Relaxed crystal structures

Hf2BI (P63/mmc), relaxed in r2SCAN:
{"group": "P6_3/mmc", "cell": {"a": 3.623, "c": 13.672}, "sites": [["Hf", "4f", "1/3", "2/3", 0.5826], ["B", "2a", 0, 0, 0], ["I", "2c", "1/3", "2/3", 0.25]]}

Lu2CTe (P63/mmc), relaxed in r2SCAN:
{"group": "P6_3/mmc", "cell": {"a": 3.74, "c": 13.583}, "sites": [["Lu", "4f", "1/3", "2/3", 0.5922], ["C", "2a", 0, 0, 0], ["Te", "2c", "1/3", "2/3", 0.25]]}
